Relaxed structures from a DFT study of interstitial Cu in HfO2 (P21/c)

They can include metastable forms and reference structures, such as a clean host or a free molecule. Learned potentials proposed many of the starting structures, and made any amorphous part.

A periodic cell (CuHf48O96, charge +1), relaxed in HSE06:
145
Lattice="-4.2489 10.3633 -5.2169 4.2489 10.3633 5.2169 11.0918 -5.1816 -5.2374" pbc="T T T"
Hf 7.73 5.381 -8.933
O 6.163 6.516 -7.94
O 6.651 3.836 -7.738
O 6.64 9.025 -7.714
O 8.503 11.251 -7.058
O 8.47 0.856 -7.038
O 3.361 6.046 -7.028
O 8.396 5.953 -6.954
Hf 5.071 4.947 -6.759
Hf 5.073 10.153 -6.752
Hf 7.287 2.36 -6.319
Hf 2.192 7.558 -6.314
Hf 7.165 7.562 -6.258
O 9.029 -1.727 -6.035
O 3.91 3.446 -6.038
O 9.033 3.398 -6.032
O 3.912 8.635 -6.028
O -1.201 8.656 -6.013
O 8.934 8.728 -6.002
O 10.837 6.416 -5.361
O 0.64 11.641 -5.355
O 10.866 11.628 -5.35
O 10.862 -3.93 -5.336
O 10.857 1.242 -5.337
O 5.731 1.252 -5.345
O 0.621 6.444 -5.336
O 5.688 6.424 -5.318
O 5.741 11.612 -5.336
O 6.225 3.922 -5.132
O 1.105 9.124 -5.108
O 6.193 9.096 -5.098
O 8.036 1.716 -4.419
O 2.909 6.92 -4.41
O 8.028 6.919 -4.425
O -2.151 12.089 -4.393
O 2.927 12.099 -4.427
O 8.052 12.073 -4.431
Hf -0.387 13.219 -4.267
Hf 9.762 -2.375 -4.144
Hf 4.651 2.805 -4.148
Hf 9.762 2.779 -4.127
Hf -0.454 7.985 -4.137
Hf 4.617 7.992 -4.116
Hf 9.756 7.995 -4.115
Hf 4.656 13.173 -4.142
Hf 9.764 13.167 -4.149
Hf 6.868 0.206 -3.711
Hf 11.993 0.209 -3.709
Hf 1.753 5.393 -3.702
Hf 6.881 5.386 -3.705
Hf 11.988 5.393 -3.709
Hf 1.763 10.59 -3.703
Hf 6.864 10.585 -3.694
Hf 11.991 10.579 -3.712
Hf 6.871 15.759 -3.706
O 8.59 -0.871 -3.425
O 3.489 4.331 -3.443
O 8.603 4.316 -3.439
O -1.635 9.489 -3.389
O 3.464 9.513 -3.419
O 8.576 9.485 -3.414
O 3.494 14.69 -3.432
O 8.589 14.671 -3.426
O 5.311 1.336 -2.738
O 10.425 1.323 -2.727
O 0.191 6.514 -2.717
O 5.31 6.522 -2.727
O 10.417 6.518 -2.739
O 0.163 11.737 -2.733
O 5.296 11.702 -2.725
O 10.416 11.69 -2.74
O 5.309 16.883 -2.731
O 5.788 -1.333 -2.505
O 0.673 3.846 -2.494
O 5.797 3.847 -2.533
O 10.903 3.843 -2.509
O 0.678 9.024 -2.491
O 5.767 9.036 -2.496
O 10.894 9.025 -2.517
O 0.727 14.244 -2.536
O 5.788 14.211 -2.504
Cu -1.45 12.634 -2.007
O 2.503 0.877 -1.801
O 7.616 0.862 -1.82
O 7.613 6.045 -1.815
O 2.511 6.054 -1.82
O 12.727 6.051 -1.827
O 2.482 11.239 -1.816
O 7.607 11.233 -1.816
O 2.514 16.433 -1.817
Hf 4.243 4.998 -1.566
Hf 4.223 -0.21 -1.536
Hf -0.896 4.965 -1.519
Hf 9.34 4.97 -1.537
Hf -0.886 10.034 -1.484
Hf 9.328 10.15 -1.535
Hf 4.214 10.158 -1.519
Hf 4.228 15.34 -1.534
Hf -0.857 15.38 -1.542
Hf 1.319 2.376 -1.081
Hf 6.468 2.381 -1.125
Hf 11.559 2.374 -1.096
Hf 1.34 7.536 -1.081
Hf 6.446 7.567 -1.093
Hf 11.558 7.557 -1.097
Hf 6.432 12.74 -1.091
Hf 1.351 12.761 -1.082
Hf 1.342 17.934 -1.085
O 8.181 3.449 -0.832
O 3.052 3.48 -0.846
O 13.276 3.462 -0.816
O 3.041 8.648 -0.807
O 8.162 8.647 -0.814
O 3.048 13.837 -0.805
O 9.99 6.439 -0.126
O 4.876 6.454 -0.119
O 4.862 11.625 -0.112
O 5.398 3.965 0.048
O 0.248 3.916 0.122
O 10.473 3.924 0.101
O 0.24 9.082 0.124
O 5.354 9.117 0.11
O 10.472 9.106 0.095
O 0.211 14.285 0.099
O 5.352 14.291 0.108
O 0.246 19.474 0.117
O 2.083 6.885 0.794
O 7.19 6.922 0.792
O 12.299 6.899 0.788
O 2.059 12.092 0.799
O 7.176 12.09 0.8
O 2.075 17.267 0.805
Hf 3.792 7.994 1.079
Hf 8.907 7.993 1.075
Hf 3.791 13.171 1.09
Hf 6.031 5.416 1.511
Hf 6.009 10.583 1.524
O 2.632 4.298 1.797
O 2.612 9.494 1.805
O 7.728 9.499 1.802
O 2.61 14.672 1.806
O 4.447 6.526 2.496
O 4.439 11.702 2.504
O 4.922 9.034 2.721
Hf 3.354 10.148 3.695

A periodic cell (CuHf48O96, net moment 1 μB), relaxed in HSE06:
145
Lattice="-4.2489 10.3633 -5.2169 4.2489 10.3633 5.2169 11.0918 -5.1816 -5.2374" pbc="T T T"
Hf 7.738 5.4 -8.937
O 6.183 6.526 -7.964
O 6.654 3.845 -7.727
O 6.616 9.046 -7.734
O 8.457 11.226 -7.059
O 8.489 0.874 -7.026
O 3.374 6.067 -7.042
O 8.485 6.063 -7.047
Hf 5.088 4.978 -6.764
Hf 5.061 10.128 -6.713
Hf 7.293 2.385 -6.323
Hf 2.187 7.553 -6.301
Hf 7.298 7.559 -6.33
O 9.081 -1.837 -6.14
O 3.914 3.468 -6.038
O 9.015 3.474 -6.022
O -1.218 8.629 -6.012
O 3.878 8.666 -5.968
O 9.009 8.651 -6.038
O 10.866 -3.942 -5.354
O 10.919 1.329 -5.383
O 10.846 6.456 -5.352
O 5.727 1.253 -5.328
O 0.627 6.436 -5.346
O 5.731 6.446 -5.346
O 0.634 11.607 -5.323
O 5.733 11.616 -5.344
O 10.841 11.612 -5.344
O 6.221 3.933 -5.122
O 1.094 9.097 -5.093
O 6.209 9.106 -5.114
Cu 9.203 0.258 -4.497
O 7.99 1.779 -4.365
O 2.935 6.897 -4.422
O 8.039 6.909 -4.435
O -2.153 12.049 -4.434
O 2.94 12.085 -4.416
O 8.044 12.081 -4.435
Hf 9.791 -2.357 -4.213
Hf 9.762 7.989 -4.153
Hf 4.644 2.82 -4.148
Hf 9.793 2.905 -4.14
Hf -0.466 7.979 -4.126
Hf 4.647 7.989 -4.124
Hf -0.466 13.161 -4.141
Hf 4.658 13.174 -4.144
Hf 9.765 13.165 -4.15
Hf 11.974 0.196 -3.742
Hf 1.764 5.388 -3.716
Hf 6.863 5.41 -3.708
Hf 12.004 5.415 -3.716
Hf 1.759 10.577 -3.694
Hf 6.875 10.579 -3.703
Hf 11.989 10.571 -3.704
Hf 6.884 15.77 -3.716
Hf 6.727 0.195 -3.635
O 3.494 4.326 -3.433
O 8.597 4.353 -3.427
O -1.641 9.48 -3.401
O 3.473 9.49 -3.4
O 8.59 9.494 -3.423
O 3.48 14.679 -3.427
O 8.595 14.673 -3.428
O 8.395 -1.048 -3.283
O 10.38 1.352 -2.756
O 5.253 1.348 -2.705
O 0.214 6.509 -2.743
O 5.305 6.516 -2.726
O 10.42 6.523 -2.738
O 0.194 11.697 -2.721
O 5.31 11.7 -2.733
O 10.42 11.7 -2.726
O 5.312 16.882 -2.735
O 0.712 3.823 -2.553
O 5.736 -1.331 -2.477
O 5.797 3.847 -2.509
O 10.9 3.856 -2.518
O 0.672 9.031 -2.494
O 5.788 9.031 -2.504
O 10.9 9.032 -2.507
O 0.669 14.211 -2.498
O 5.791 14.211 -2.518
O 2.49 0.835 -1.816
O 7.591 0.868 -1.81
O 2.512 6.039 -1.817
O 12.712 6.01 -1.824
O 7.61 6.056 -1.814
O 2.5 11.234 -1.803
O 7.618 11.234 -1.818
O 2.502 16.414 -1.811
Hf -0.847 4.948 -1.556
Hf 4.184 -0.225 -1.497
Hf 4.226 4.958 -1.53
Hf 9.331 4.979 -1.528
Hf 9.332 10.141 -1.533
Hf -0.891 10.159 -1.529
Hf 4.224 10.156 -1.526
Hf -0.908 15.329 -1.53
Hf 4.223 15.329 -1.541
Hf 1.337 2.366 -1.111
Hf 6.437 2.383 -1.08
Hf 11.555 2.372 -1.106
Hf 11.562 7.542 -1.11
Hf 1.364 7.562 -1.108
Hf 6.432 7.558 -1.092
Hf 1.325 12.747 -1.09
Hf 6.444 12.744 -1.103
Hf 1.315 17.908 -1.082
O 3.091 3.419 -0.839
O 13.276 3.445 -0.827
O 8.162 3.463 -0.818
O 3.065 8.647 -0.803
O 8.153 8.637 -0.816
O 3.05 13.823 -0.819
O 4.873 6.431 -0.116
O 9.977 6.435 -0.123
O 4.878 11.624 -0.125
O 0.404 3.868 0.046
O 5.364 3.922 0.112
O 10.474 3.926 0.092
O 0.249 9.144 0.109
O 5.361 9.106 0.107
O 10.455 9.102 0.11
O 0.235 14.291 0.113
O 5.363 14.292 0.079
O 0.237 19.46 0.116
O 2.085 6.897 0.798
O 7.173 6.899 0.796
O 12.311 6.882 0.756
O 2.071 12.095 0.801
O 7.178 12.093 0.794
O 2.062 17.258 0.807
Hf 3.788 7.982 1.087
Hf 8.882 7.973 1.073
Hf 3.799 13.169 1.069
Hf 6.001 5.391 1.523
Hf 6.009 10.574 1.511
O 2.607 4.295 1.801
O 2.618 9.494 1.796
O 7.728 9.494 1.792
O 2.62 14.677 1.784
O 4.436 6.508 2.499
O 4.433 11.686 2.483
O 4.923 9.017 2.719
Hf 3.358 10.141 3.691
